Relaxed structures from a DFT study of the aqueous cleavage of the Si-O bond of Si(OH)3-OSn(OH)3 (a cluster model of a silicate of Sn) by HF with H3O⁺; 3 further explicit waters, its parts already together

They can include metastable forms and fragments. Learned potentials proposed many of the starting structures.

The reactants' complex (1 F, 16 H, 11 O, 1 Si and 1 Sn atoms, charge +1, singlet), relaxed in B3LYP-D4 in a continuum of water:
30
pbc="F F F"
O 1.821 -0.993 -1.426
Sn 1.445 0.17 0.336
O 3.212 1.091 0.254
O 1.915 -1.388 1.579
O -0.429 -0.493 0.206
Si -1.854 -0.418 0.936
O -3.049 -0.052 -0.132
O -2.244 -1.811 1.688
O -1.735 0.861 1.978
F 0.178 -2.619 2.684
O -1.499 1.207 -2.171
O -0.013 -0.874 -3.199
O 0.746 1.817 -0.913
O 0.841 1.427 2.038
H -1.938 1.864 -2.733
H 3.874 0.623 0.789
H -1.479 -2.251 2.12
H -3.568 -0.769 -0.528
H 0.931 -2.08 2.216
H -2.443 1.066 2.608
H -0.627 -0.159 -2.904
H 1.389 2.187 -1.541
H -2.183 0.864 -1.555
H -0.547 -1.684 -3.22
H 2.669 -0.804 -1.865
H 2.663 -1.217 2.174
H -0.11 1.642 -1.415
H 1.084 -0.967 -2.151
H -0.148 1.396 2.174
H 1.097 2.364 1.972

The products' complex (1 F, 16 H, 11 O, 1 Si and 1 Sn atoms, charge +1, singlet), relaxed in B3LYP-D4 in a continuum of water:
30
pbc="F F F"
O 0.098 -2.745 0.911
Sn -0.409 -0.936 -0.253
O -2.26 -0.726 0.53
O 1.642 -1.098 -1.071
O 0.355 0.116 1.295
Si -2.135 2.645 1.339
O -3.142 1.445 1.743
O -0.622 2.489 1.875
O -2.045 2.833 -0.296
F -2.737 3.982 1.985
O 2.77 -2.676 0.827
O 2.08 1.441 -1.847
O -1.044 -2.069 -1.774
O -0.531 0.885 -1.476
H 3.233 -2.318 1.602
H -2.937 -1.096 -0.059
H -0.181 1.605 1.684
H -2.892 0.566 1.328
H 2.263 -1.567 -0.457
H -2.866 2.922 -0.807
H 2.434 1.634 -2.731
H 1.325 0.139 1.264
H 3.268 -3.47 0.569
H 2.497 2.087 -1.253
H -0.252 -3.571 0.532
H 2.034 -0.22 -1.322
H -0.308 -2.321 -2.353
H 1.087 -2.868 1.001
H 0.363 1.271 -1.68
H -1.085 1.621 -1.103

An intermediate (1 F, 16 H, 11 O, 1 Si and 1 Sn atoms, charge +1, singlet), relaxed in B3LYP-D4 in a continuum of water:
30
pbc="F F F"
O -1.064 1.258 -1.823
Sn 0.784 0.95 -0.759
O 1.566 2.622 -1.482
O 0.026 2.141 0.908
O -0.001 -0.676 0.02
Si -0.32 -1.194 1.631
O -1.343 0.16 1.894
O -0.941 -2.633 1.049
O 1.32 -1.027 2.054
F -0.652 -1.696 3.267
O 0.23 -2.407 -2.022
O -3.006 0.802 -0.219
O 2.556 0.496 0.415
O 1.566 -0.248 -2.377
H 0.751 -3.199 -1.814
H 2.241 2.439 -2.157
H -1.249 -3.23 1.746
H -1.73 0.202 2.783
H -0.621 1.559 1.415
H 1.533 -1.191 2.984
H -2.509 0.519 0.586
H 2.236 -0.109 1.172
H 0.014 -1.99 -1.147
H -3.546 0.038 -0.474
H -1.168 2.134 -2.233
H -0.427 2.972 0.682
H 3.022 1.256 0.805
H -1.894 1.08 -1.237
H 1.116 -1.168 -2.398
H 1.511 0.139 -3.268

An intermediate (1 F, 16 H, 11 O, 1 Si and 1 Sn atoms, charge +1, singlet), relaxed in B3LYP-D4 in a continuum of water:
30
pbc="F F F"
O -1.288 1.46 -1.522
Sn 0.68 1.189 -0.711
O 1.316 2.985 -1.309
O -0.151 2.274 0.972
O -0.104 -0.477 0.292
Si -0.214 -1.069 2.028
O -1.074 0.337 2.373
O -0.951 -2.424 1.417
O 1.464 -0.957 2.117
F -0.33 -1.61 3.638
O -0.284 -2.145 -1.828
O -2.533 -0.659 -2.214
O 2.436 0.799 0.504
O 1.351 -0.034 -2.167
H 0.041 -3.057 -1.866
H 1.942 2.902 -2.047
H -1.187 -3.087 2.082
H -1.297 0.461 3.308
H 0.487 2.82 1.463
H 1.849 -1.148 2.986
H -3.223 -0.886 -1.571
H 2.205 0.115 1.219
H -0.233 -1.22 -0.357
H -1.839 -1.355 -2.114
H -1.809 0.615 -1.804
H -0.577 1.631 1.632
H 2.82 1.576 0.948
H -1.333 2.097 -2.256
H 0.425 -1.559 -2.192
H 1.409 0.428 -3.019
